Relaxed point defects in LiTa3O8 (P21/c)

Each is one defect in a periodic cell, named by the atoms that it adds and removes. Nearby atoms may have rearranged, and its site needn't be the most stable one. Unless it was free, the lattice is the bulk crystal's, which may come from another functional.

V in place of one Ta atom (Li8O64Ta23V, charge +2), loosely relaxed in r2SCAN:
96
Lattice="7.4633 -5.0443 0.0059 7.4633 5.0443 0.0059 2.9227 0 14.5844" pbc="T T T"
O 2.445 -0.5 0.55
O 9.907 -0.521 0.608
O 6.101 -2.199 0.708
O 6.136 2.868 0.702
Li 8.839 -3.772 1.101
Ta 5.235 1.217 1.091
Li 8.849 1.242 1.114
Ta 12.644 1.219 1.119
O 7.016 0.327 1.433
O 14.471 0.356 1.441
O 3.575 2.128 1.497
O 10.991 2.131 1.5
O 4.683 -0.413 2.219
O 8.507 -2.044 2.264
Ta 2.93 -1.247 2.322
O 12.139 -0.417 2.269
O 8.495 3.047 2.253
Ta 6.788 3.769 2.328
Ta 6.793 -1.328 2.35
Ta 10.402 -1.337 2.438
O 5.817 2.096 3.142
O 5.82 -2.969 3.187
O 2.171 0.345 3.222
O 9.565 0.293 3.293
O 6.743 -0.483 4.107
O 10.536 2.887 4.096
O 10.521 -2.176 4.156
O 14.214 -0.436 4.166
Ta 5.965 1.193 4.794
Ta 9.716 1.382 4.815
Ta 9.839 -3.859 4.925
Ta 13.248 1.128 4.89
O 7.946 2.181 4.933
O 8.01 -2.923 5.13
O 11.542 0.449 5.091
O 4.239 0.487 5.101
O 9.103 4.657 5.83
O 5.634 -2.192 5.91
O 5.71 2.711 5.946
O 8.45 -0.153 6.01
V 7.307 -1.673 6.175
Li 3.736 -1.273 6.221
Ta 7.424 3.756 6.196
Li 11.473 -1.406 6.281
O 7.104 0.28 6.48
O 13.944 0.327 6.588
O 10.242 -3.024 6.747
O 10.153 1.949 6.708
O 7.642 -2.078 7.756
O 7.7 3.055 7.88
O 3.902 -0.332 7.986
O 11.338 -0.349 8.004
Ta 10.425 1.27 8.444
Ta 10.453 -3.745 8.46
Li 14.026 1.228 8.509
Li 6.71 1.358 8.649
O 12.219 2.187 8.704
O 8.774 -4.648 8.768
O 12.246 -2.846 8.752
O 8.759 0.368 8.779
O 9.882 -2.105 9.546
O 6.276 -0.526 9.492
O 9.912 2.94 9.549
Ta 4.548 -1.227 9.646
O 13.73 -0.502 9.566
Ta 12.019 -1.212 9.689
Ta 8.187 3.853 9.738
Ta 8.159 -1.195 9.779
O 7.301 -2.875 10.435
O 3.589 0.436 10.421
O 11.035 0.447 10.427
O 7.325 2.178 10.45
O 8.268 -0.349 11.421
O 15.737 -0.342 11.431
O 12.013 2.969 11.442
O 12 -2.072 11.455
Ta 14.87 1.316 12.141
Ta 11.028 -3.726 12.206
Ta 11.033 1.31 12.21
Ta 7.405 1.355 12.158
O 9.314 -3.018 12.314
O 5.688 0.424 12.3
O 13.138 0.419 12.329
O 9.321 2.026 12.317
O 6.814 -2.128 13.097
O 14.27 -2.122 13.117
O 3.353 -0.316 13.138
O 10.81 -0.318 13.162
Ta 5.14 -1.227 13.401
Li 8.961 -1.242 13.422
Li 8.972 3.832 13.401
Ta 12.592 -1.211 13.474
O 11.697 -2.852 13.876
O 11.698 2.198 13.869
O 7.906 0.52 13.988
O 15.347 0.525 14.008

V in place of one Ta atom (Li8O64Ta23V, charge -2, atomic moments summing to 1.9 μB), loosely relaxed in r2SCAN:
96
Lattice="7.4633 -5.0443 0.0059 7.4633 5.0443 0.0059 2.9227 0 14.5844" pbc="T T T"
O 2.46 -0.523 0.566
O 9.95 -0.496 0.559
O 6.129 -2.204 0.729
O 6.167 2.841 0.692
Li 8.945 -3.74 1.226
Ta 5.18 1.245 1.176
Li 8.868 1.206 1.235
Ta 12.653 1.193 1.192
O 7.029 0.319 1.448
O 14.523 0.349 1.422
O 3.579 2.131 1.463
O 11.009 2.141 1.48
O 12.241 -0.422 2.25
O 8.509 -2.034 2.267
O 4.663 -0.419 2.256
O 8.494 3.047 2.268
Ta 6.745 3.777 2.345
Ta 6.839 -1.324 2.359
V 10.386 -1.294 2.365
Ta 2.92 -1.306 2.455
O 5.845 2.064 3.137
O 5.83 -2.981 3.158
O 2.118 0.345 3.177
O 9.597 0.351 3.177
O 10.514 -2.18 4.111
O 10.53 2.86 4.133
O 6.804 -0.456 4.177
O 14.292 -0.449 4.178
Ta 9.752 -3.71 4.807
Ta 9.7 1.161 4.81
Ta 5.854 1.228 4.916
Ta 13.318 1.207 4.936
O 4.145 0.495 5.042
O 7.958 2.087 5.042
O 7.934 -2.948 5.06
O 11.605 0.492 5.06
O 9.085 -0.401 5.843
O 9.107 4.659 5.823
O 5.608 -2.205 5.878
O 5.635 2.846 5.863
Li 3.73 -1.28 6.089
Ta 7.405 -1.287 6.143
Li 11.264 -1.284 6.108
Ta 7.483 3.77 6.126
O 6.507 0.34 6.602
O 13.98 0.327 6.605
O 10.19 -3.04 6.731
O 10.19 1.997 6.732
O 7.643 -1.988 7.872
O 7.666 3.062 7.87
O 3.867 -0.342 7.994
O 11.331 -0.341 7.999
Ta 10.423 -3.756 8.422
Li 6.614 1.298 8.414
Ta 10.427 1.296 8.411
Li 14.076 1.283 8.422
O 12.222 -2.855 8.732
O 12.225 2.191 8.738
O 8.76 -4.646 8.784
O 8.759 0.396 8.778
O 9.89 -2.098 9.545
O 6.235 -0.493 9.552
O 13.701 -0.495 9.555
O 9.898 2.948 9.552
Ta 4.527 -1.216 9.664
Ta 8.142 -1.219 9.709
Ta 11.993 -1.218 9.667
Ta 8.14 3.809 9.708
O 3.576 0.439 10.437
O 11.041 0.433 10.447
O 7.332 -2.857 10.488
O 7.336 2.184 10.488
O 11.999 -2.09 11.431
O 8.247 -0.336 11.394
O 15.712 -0.334 11.4
O 12.003 2.957 11.442
Ta 11.053 -3.73 12.227
Ta 7.436 1.298 12.197
Ta 11.051 1.3 12.222
Ta 14.902 1.3 12.187
O 9.343 -3.011 12.334
O 5.682 0.422 12.328
O 13.149 0.429 12.336
O 9.345 2.025 12.329
O 6.816 -2.123 13.103
O 14.287 -2.124 13.1
O 3.353 -0.334 13.139
O 10.819 -0.333 13.156
Ta 5.147 -1.229 13.463
Li 8.968 -1.242 13.512
Ta 12.624 -1.214 13.496
Li 8.968 3.806 13.472
O 11.716 -2.863 13.885
O 11.711 2.181 13.886
O 7.916 0.531 14.006
O 15.386 0.537 14.014

V in place of one Ta atom (Li8O64Ta23V, charge -4, atomic moments summing to 1.9 μB), loosely relaxed in r2SCAN:
96
Lattice="7.4633 -5.0443 0.0059 7.4633 5.0443 0.0059 2.9227 0 14.5844" pbc="T T T"
O 9.948 -0.481 0.516
O 2.463 -0.526 0.566
O 6.132 -2.192 0.724
O 6.173 2.853 0.69
Li 8.972 -3.711 1.236
Ta 5.178 1.24 1.176
Li 8.884 1.207 1.246
Ta 12.656 1.206 1.201
O 14.558 0.368 1.42
O 3.588 2.094 1.426
O 7.06 0.321 1.452
O 11.015 2.146 1.497
O 8.483 -2.05 2.28
O 4.667 -0.415 2.259
O 12.301 -0.39 2.272
O 8.498 3.052 2.273
Ta 6.747 3.797 2.323
Ta 6.834 -1.314 2.352
V 10.38 -1.252 2.353
Ta 2.907 -1.285 2.451
O 5.843 2.068 3.134
O 5.831 -2.975 3.169
O 2.125 0.353 3.188
O 9.558 0.4 3.204
O 10.516 -2.191 4.145
O 10.534 2.886 4.141
O 6.798 -0.451 4.188
O 14.297 -0.444 4.185
Ta 9.761 -3.695 4.832
Ta 9.698 1.199 4.817
Ta 5.844 1.234 4.917
Ta 13.318 1.214 4.946
O 7.938 2.094 5.047
O 7.924 -2.939 5.07
O 4.149 0.477 5.057
O 11.602 0.495 5.064
O 9.075 -0.392 5.85
O 9.102 4.641 5.85
O 5.595 -2.199 5.88
O 5.61 2.852 5.855
Li 3.717 -1.272 6.086
Ta 7.405 -1.276 6.135
Li 11.245 -1.274 6.1
Ta 7.476 3.777 6.115
O 13.972 0.338 6.613
O 6.5 0.35 6.605
O 10.185 -3.044 6.746
O 10.195 2.014 6.753
O 7.633 -1.99 7.865
O 7.647 3.049 7.852
O 3.876 -0.352 7.989
O 11.337 -0.344 7.987
Ta 10.419 -3.765 8.439
Li 6.615 1.278 8.426
Ta 10.418 1.292 8.423
Li 14.089 1.264 8.442
O 12.238 -2.87 8.724
O 12.253 2.171 8.744
O 8.767 -4.667 8.775
O 8.771 0.39 8.767
O 9.907 -2.107 9.535
Ta 4.517 -1.235 9.65
Ta 11.985 -1.229 9.647
O 6.224 -0.493 9.551
O 13.693 -0.503 9.552
O 9.936 2.943 9.564
Ta 8.113 -1.249 9.707
Ta 8.124 3.769 9.687
O 3.579 0.435 10.434
O 11.04 0.429 10.442
O 7.352 -2.865 10.483
O 7.332 2.157 10.476
O 11.999 -2.102 11.414
O 8.242 -0.34 11.39
O 15.67 -0.336 11.37
O 12.014 2.956 11.448
Ta 11.057 -3.734 12.233
Ta 7.452 1.282 12.203
Ta 11.06 1.291 12.223
Ta 14.923 1.27 12.198
O 9.353 -3 12.334
O 5.676 0.426 12.335
O 13.13 0.434 12.334
O 9.351 2.031 12.323
O 6.81 -2.107 13.104
O 14.291 -2.126 13.088
O 3.338 -0.34 13.127
O 10.8 -0.341 13.138
Li 8.96 -1.255 13.504
Ta 5.156 -1.239 13.454
Ta 12.625 -1.212 13.47
Li 8.957 3.797 13.46
O 11.715 -2.866 13.882
O 11.703 2.178 13.887
O 7.929 0.521 14
O 15.383 0.529 14.037

V in place of one Ta atom (Li8O64Ta23V, charge -3, atomic moments summing to 2.7 μB), loosely relaxed in r2SCAN:
96
Lattice="7.4633 -5.0443 0.0059 7.4633 5.0443 0.0059 2.9227 0 14.5844" pbc="T T T"
O 9.958 -0.495 0.524
O 2.464 -0.527 0.562
O 6.136 -2.195 0.724
O 6.177 2.848 0.693
Ta 5.179 1.238 1.181
Ta 12.663 1.202 1.197
Li 8.988 -3.712 1.257
Li 8.879 1.19 1.278
O 14.553 0.363 1.414
O 3.59 2.096 1.433
O 7.058 0.317 1.453
O 11.016 2.142 1.487
O 8.488 -2.05 2.288
O 4.663 -0.419 2.259
O 12.298 -0.39 2.267
O 8.503 3.054 2.274
Ta 6.749 3.793 2.326
Ta 6.837 -1.317 2.356
V 10.384 -1.255 2.36
Ta 2.917 -1.305 2.464
O 5.845 2.066 3.136
O 5.828 -2.981 3.163
O 2.122 0.352 3.174
O 9.549 0.401 3.197
O 10.539 2.882 4.149
O 10.525 -2.189 4.159
O 6.797 -0.454 4.192
O 14.298 -0.448 4.188
Ta 9.755 -3.704 4.812
Ta 9.691 1.182 4.819
Ta 5.842 1.23 4.919
Ta 13.315 1.209 4.941
O 7.926 -2.943 5.07
O 4.144 0.477 5.058
O 11.598 0.495 5.059
O 7.944 2.097 5.056
O 5.6 -2.207 5.883
O 9.076 -0.397 5.851
O 5.618 2.847 5.864
O 9.103 4.641 5.852
Li 11.237 -1.302 6.036
Li 3.701 -1.275 6.071
Ta 7.399 -1.281 6.138
Ta 7.478 3.777 6.126
O 6.5 0.346 6.609
O 13.97 0.331 6.613
O 10.182 -3.047 6.745
O 10.192 2.009 6.758
O 7.635 -1.988 7.876
O 7.654 3.061 7.878
O 3.866 -0.349 7.997
O 11.33 -0.345 8
Ta 10.417 -3.765 8.427
Li 6.608 1.295 8.404
Ta 10.429 1.291 8.42
Li 14.079 1.276 8.417
O 12.223 -2.863 8.733
O 12.231 2.185 8.747
O 8.757 -4.65 8.79
O 8.76 0.393 8.78
O 9.892 -2.1 9.543
O 6.231 -0.492 9.552
O 13.696 -0.495 9.558
O 9.9 2.947 9.557
Ta 4.526 -1.218 9.664
Ta 8.134 -1.23 9.701
Ta 11.99 -1.224 9.661
Ta 8.129 3.792 9.706
O 3.576 0.433 10.439
O 11.042 0.427 10.447
O 7.336 -2.858 10.494
O 7.342 2.181 10.489
O 11.993 -2.103 11.417
O 8.24 -0.338 11.381
O 15.706 -0.337 11.396
O 12.005 2.956 11.44
Ta 11.055 -3.735 12.236
Ta 7.444 1.286 12.215
Ta 11.052 1.297 12.225
Ta 14.909 1.29 12.197
O 9.347 -3.012 12.33
O 5.677 0.419 12.329
O 13.147 0.436 12.327
O 9.349 2.03 12.325
O 6.815 -2.125 13.101
O 14.288 -2.128 13.087
O 3.348 -0.343 13.136
O 10.808 -0.337 13.142
Ta 5.149 -1.232 13.464
Li 8.975 -1.248 13.531
Ta 12.623 -1.213 13.476
Li 8.967 3.797 13.484
O 11.715 -2.868 13.883
O 11.712 2.178 13.882
O 7.927 0.521 13.997
O 15.395 0.538 14.013

V in place of one Ta atom (Li8O64Ta23V, charge +1, atomic moments summing to 0.8 μB), loosely relaxed in r2SCAN:
96
Lattice="7.4633 -5.0443 0.0059 7.4633 5.0443 0.0059 2.9227 0 14.5844" pbc="T T T"
O 2.454 -0.51 0.568
O 9.918 -0.53 0.601
O 6.124 -2.18 0.714
O 6.145 2.871 0.707
Li 8.858 -3.799 1.14
Ta 5.269 1.221 1.115
Ta 12.667 1.241 1.133
Li 8.886 1.246 1.158
O 7.03 0.33 1.438
O 14.477 0.35 1.448
O 3.581 2.122 1.498
O 11.012 2.149 1.505
O 4.694 -0.405 2.247
O 8.523 -2.029 2.278
O 12.152 -0.414 2.265
O 8.508 3.044 2.275
Ta 6.812 -1.319 2.386
Ta 10.434 -1.347 2.437
Ta 2.947 -1.242 2.385
Ta 6.798 3.762 2.363
O 5.844 -2.954 3.166
O 9.593 0.33 3.226
O 2.136 0.362 3.213
O 5.835 2.098 3.155
O 6.787 -0.44 4.125
O 10.541 2.902 4.118
O 10.522 -2.144 4.166
O 14.271 -0.434 4.171
Ta 9.753 1.315 4.808
Ta 9.675 -3.793 4.918
Ta 5.883 1.185 4.866
Ta 13.352 1.2 4.93
O 7.974 2.089 5.04
O 7.945 -2.913 5.095
O 4.17 0.514 5.054
O 11.62 0.521 5.061
O 8.948 -0.465 5.783
O 9.096 4.658 5.835
O 5.649 -2.17 5.894
O 5.679 2.785 5.901
V 7.251 -1.37 6.225
Li 3.758 -1.251 6.157
Li 11.361 -1.344 6.188
Ta 7.43 3.733 6.19
O 6.641 0.222 6.598
O 13.975 0.319 6.609
O 10.218 -3.049 6.739
O 10.155 1.919 6.717
O 7.64 -1.978 7.736
O 7.677 3.033 7.888
O 3.887 -0.351 7.992
O 11.342 -0.362 8.005
Ta 10.442 -3.76 8.443
Ta 10.435 1.261 8.446
Li 14.049 1.228 8.469
Li 6.657 1.286 8.506
O 12.235 -2.864 8.749
O 12.224 2.178 8.714
O 8.769 -4.664 8.771
O 8.757 0.365 8.761
O 9.876 -2.115 9.537
O 6.269 -0.527 9.526
O 13.721 -0.508 9.564
O 9.906 2.927 9.551
Ta 4.544 -1.232 9.652
Ta 12.014 -1.227 9.68
Ta 8.172 3.826 9.733
Ta 8.158 -1.196 9.777
O 7.314 -2.874 10.44
O 3.587 0.423 10.429
O 11.034 0.43 10.434
O 7.328 2.167 10.469
O 8.281 -0.349 11.423
O 15.726 -0.347 11.422
O 12.007 2.953 11.441
O 11.998 -2.089 11.452
Ta 14.877 1.306 12.149
Ta 11.031 -3.737 12.21
Ta 7.41 1.342 12.177
Ta 11.036 1.309 12.213
O 9.323 -3.024 12.313
O 5.694 0.412 12.319
O 13.145 0.412 12.332
O 9.329 2.027 12.328
O 6.81 -2.133 13.093
O 14.27 -2.128 13.12
O 3.358 -0.331 13.143
O 10.813 -0.327 13.159
Ta 5.143 -1.233 13.438
Li 8.959 -1.241 13.44
Li 8.966 3.83 13.432
Ta 12.586 -1.218 13.477
O 11.7 -2.864 13.881
O 11.704 2.183 13.878
O 7.924 0.524 14.003
O 15.368 0.54 14.012

V in place of one Ta atom (Li8O64Ta23V, charge +4), loosely relaxed in r2SCAN:
96
Lattice="7.4633 -5.0443 0.0059 7.4633 5.0443 0.0059 2.9227 0 14.5844" pbc="T T T"
O 2.451 -0.528 0.551
O 9.895 -0.511 0.623
O 6.126 -2.209 0.675
O 6.129 2.82 0.706
Li 8.75 1.233 1.044
Li 8.903 -3.791 1.083
Ta 5.173 1.19 1.102
Ta 12.663 1.166 1.074
O 14.501 0.355 1.406
O 3.549 2.12 1.488
O 11.016 2.076 1.466
O 6.985 0.349 1.563
O 4.667 -0.449 2.25
O 12.167 -0.425 2.241
O 8.482 2.984 2.232
O 8.505 -2.038 2.265
Ta 2.938 -1.367 2.284
Ta 6.775 -1.395 2.275
Ta 6.802 3.761 2.26
Ta 10.396 -1.311 2.426
O 2.11 0.303 3.107
O 5.87 -2.95 3.193
O 5.739 2.15 3.164
O 9.615 0.276 3.319
O 10.508 -2.243 4.126
O 14.263 -0.485 4.144
O 10.446 2.878 4.086
O 6.765 -0.413 4.184
Ta 9.842 -3.98 4.749
Ta 5.888 1.359 4.804
Ta 13.438 1.109 4.869
Ta 9.772 1.309 4.887
O 8.017 -3.047 5.068
O 4.212 0.514 5.146
O 11.672 0.593 5.101
O 7.874 1.965 5.145
O 5.557 -2.008 5.748
O 6.522 -1.027 5.693
O 9.138 4.619 5.832
O 9.149 -0.393 5.981
O 5.663 2.803 5.969
Li 3.647 -1.225 6.283
Li 11.48 -1.179 6.294
Ta 7.478 3.738 6.256
V 8.512 -1.899 6.387
O 14.018 0.339 6.605
O 10.169 2.042 6.732
O 9.988 -2.888 6.774
O 7.676 -1.962 7.828
O 7.68 3.039 7.927
O 3.885 -0.255 7.994
O 11.329 -0.281 8.026
Ta 10.394 1.325 8.462
Li 14.025 1.29 8.546
Ta 10.435 -3.743 8.598
O 12.192 -2.771 8.715
O 12.217 2.245 8.69
O 8.738 -4.617 8.773
O 8.724 0.431 8.784
Li 6.594 1.438 8.817
O 6.251 -0.453 9.534
O 9.858 -2.048 9.573
O 13.723 -0.462 9.586
O 9.91 2.995 9.567
Ta 4.542 -1.207 9.655
Ta 12.001 -1.145 9.71
Ta 8.137 -1.121 9.815
Ta 8.168 3.882 9.787
O 7.276 -2.822 10.427
O 3.543 0.506 10.404
O 11.016 0.5 10.431
O 7.294 2.225 10.485
O 11.999 3.006 11.442
O 11.987 -2.037 11.459
O 8.266 -0.302 11.469
O 15.743 -0.304 11.452
Ta 14.841 1.365 12.122
Ta 11.007 -3.678 12.248
Ta 11 1.345 12.225
Ta 7.38 1.39 12.189
O 9.288 -2.984 12.319
O 13.124 0.447 12.329
O 5.662 0.461 12.307
O 9.294 2.066 12.335
O 6.806 -2.109 13.105
O 3.335 -0.287 13.137
O 14.258 -2.096 13.157
O 10.793 -0.278 13.183
Li 8.925 -1.2 13.344
Li 8.959 3.855 13.336
Ta 5.127 -1.201 13.389
Ta 12.583 -1.172 13.469
O 11.674 -2.813 13.888
O 11.682 2.226 13.867
O 7.886 0.507 14.002
O 15.339 0.508 13.983

V in place of one Ta atom (Li8O64Ta23V, charge +3, atomic moments summing to 0.9 μB), loosely relaxed in r2SCAN:
96
Lattice="7.4633 -5.0443 0.0059 7.4633 5.0443 0.0059 2.9227 0 14.5844" pbc="T T T"
O 2.429 -0.515 0.547
O 9.902 -0.495 0.611
O 6.099 -2.171 0.705
O 6.112 2.867 0.671
Li 8.78 1.241 1.043
Li 8.895 -3.756 1.101
Ta 5.188 1.21 1.07
Ta 12.682 1.229 1.09
O 6.978 0.354 1.377
O 14.502 0.378 1.417
O 3.543 2.14 1.464
O 11 2.1 1.472
O 4.647 -0.404 2.222
O 12.167 -0.4 2.25
O 8.476 3.004 2.224
Ta 6.788 3.772 2.245
O 8.513 -2.008 2.252
Ta 2.933 -1.336 2.29
Ta 6.81 -1.288 2.338
Ta 10.413 -1.315 2.431
O 2.102 0.321 3.123
O 5.744 2.15 3.114
O 5.868 -2.906 3.215
O 9.619 0.293 3.298
O 6.816 -0.292 4.008
O 10.502 -2.23 4.123
O 14.252 -0.481 4.135
O 10.46 2.878 4.083
Ta 5.938 1.253 4.717
Ta 9.846 -3.972 4.785
Ta 13.432 1.102 4.856
Ta 9.778 1.306 4.868
O 7.983 -3.032 5.078
O 4.209 0.5 5.102
O 11.668 0.566 5.091
O 7.91 1.975 5.108
O 9.112 4.614 5.809
O 5.502 -2.098 5.928
O 5.712 2.73 5.941
O 9.076 -0.394 6.008
O 6.433 -1.156 6.131
Ta 7.444 3.703 6.245
Li 3.632 -1.243 6.275
Li 11.533 -1.238 6.284
V 8.411 -1.879 6.403
O 14.005 0.311 6.598
O 10.172 2.022 6.731
O 9.977 -2.907 6.752
O 7.749 -2.062 7.934
O 7.687 3.036 7.93
O 3.882 -0.259 7.987
O 11.333 -0.294 8.017
Ta 10.431 -3.73 8.542
Ta 10.402 1.314 8.454
Li 14.032 1.28 8.536
O 12.2 -2.78 8.706
O 12.216 2.239 8.702
O 8.756 -4.625 8.785
O 8.738 0.414 8.799
Li 6.617 1.422 8.789
O 6.267 -0.471 9.527
O 9.888 -2.059 9.597
O 13.726 -0.464 9.579
O 9.91 2.985 9.565
Ta 4.549 -1.198 9.65
Ta 12.007 -1.155 9.701
Ta 8.159 -1.142 9.834
Ta 8.173 3.875 9.78
O 3.553 0.503 10.393
O 11.027 0.49 10.427
O 7.286 -2.822 10.465
O 7.296 2.22 10.472
O 12 -2.045 11.45
O 11.997 3.006 11.435
O 8.269 -0.299 11.48
O 15.736 -0.305 11.45
Ta 11.004 -3.676 12.227
Ta 10.998 1.347 12.217
Ta 7.374 1.388 12.179
Ta 14.849 1.355 12.15
O 9.295 -2.971 12.324
O 13.125 0.449 12.336
O 5.656 0.459 12.295
O 9.294 2.069 12.328
O 6.794 -2.106 13.113
O 14.256 -2.09 13.141
O 3.33 -0.283 13.125
O 10.795 -0.284 13.159
Ta 5.12 -1.194 13.39
Li 8.932 -1.201 13.403
Li 8.951 3.86 13.358
Ta 12.578 -1.172 13.475
O 11.675 -2.816 13.878
O 11.674 2.229 13.858
O 7.852 0.517 13.978
O 15.359 0.536 13.999

V in place of one Ta atom (Li8O64Ta23V, charge -1, atomic moments summing to 0.9 μB), loosely relaxed in r2SCAN:
96
Lattice="7.4633 -5.0443 0.0059 7.4633 5.0443 0.0059 2.9227 0 14.5844" pbc="T T T"
O 2.455 -0.52 0.571
O 9.959 -0.55 0.624
O 6.125 -2.206 0.731
O 6.161 2.845 0.695
Li 8.935 -3.742 1.207
Ta 5.186 1.244 1.156
Li 8.898 1.176 1.227
Ta 12.658 1.188 1.178
O 7.027 0.323 1.45
O 14.492 0.336 1.44
O 11.004 2.135 1.477
O 3.577 2.152 1.477
O 12.165 -0.439 2.245
O 8.537 -2.011 2.257
O 4.669 -0.415 2.256
O 8.497 3.042 2.275
Ta 2.944 -1.317 2.43
Ta 6.845 -1.32 2.351
Ta 6.764 3.748 2.353
V 10.421 -1.33 2.454
O 5.84 2.071 3.14
O 5.834 -2.976 3.153
O 9.628 0.332 3.172
O 2.115 0.354 3.168
O 10.492 -2.149 4.018
O 10.53 2.867 4.124
O 6.804 -0.451 4.164
O 14.272 -0.445 4.162
Ta 9.698 -3.807 4.837
Ta 9.701 1.173 4.815
Ta 5.866 1.215 4.906
Ta 13.31 1.21 4.923
O 7.953 -2.94 5.033
O 4.137 0.534 5.015
O 7.957 2.092 5.03
O 11.605 0.491 5.058
O 9.092 -0.403 5.821
O 9.092 4.674 5.794
O 5.623 -2.203 5.869
O 5.634 2.851 5.855
Li 3.761 -1.303 6.118
Ta 7.434 3.75 6.143
Ta 7.413 -1.285 6.154
Li 11.267 -1.263 6.176
O 6.51 0.342 6.595
O 13.991 0.335 6.594
O 10.201 -3.032 6.704
O 10.187 1.996 6.722
O 7.651 -1.99 7.868
O 7.662 3.063 7.864
O 3.866 -0.335 7.989
O 11.333 -0.334 8.005
Ta 10.428 -3.744 8.41
Li 6.613 1.296 8.438
Ta 10.423 1.301 8.412
Li 14.071 1.293 8.433
O 12.219 -2.845 8.725
O 12.218 2.196 8.734
O 8.764 -4.644 8.769
O 8.757 0.397 8.775
O 9.889 -2.098 9.543
O 9.892 2.951 9.548
O 6.236 -0.498 9.551
O 13.705 -0.494 9.557
Ta 4.525 -1.213 9.667
Ta 8.146 -1.213 9.718
Ta 11.995 -1.213 9.68
Ta 8.147 3.833 9.722
O 3.573 0.445 10.432
O 7.326 -2.86 10.483
O 11.042 0.433 10.452
O 7.334 2.19 10.481
O 12.002 -2.088 11.439
O 8.251 -0.337 11.4
O 15.721 -0.331 11.408
O 11.999 2.957 11.446
Ta 11.05 -3.724 12.219
Ta 7.43 1.309 12.181
Ta 11.052 1.295 12.229
Ta 14.893 1.314 12.182
O 9.338 -3.012 12.339
O 5.683 0.424 12.328
O 9.344 2.017 12.335
O 13.156 0.421 12.36
O 6.813 -2.121 13.106
O 14.287 -2.126 13.114
O 3.355 -0.327 13.142
O 10.832 -0.334 13.18
Ta 5.141 -1.225 13.46
Li 8.968 -1.237 13.495
Ta 12.629 -1.219 13.524
Li 8.969 3.811 13.458
O 11.715 -2.862 13.89
O 11.714 2.185 13.892
O 7.91 0.528 14.009
O 15.382 0.533 14.019
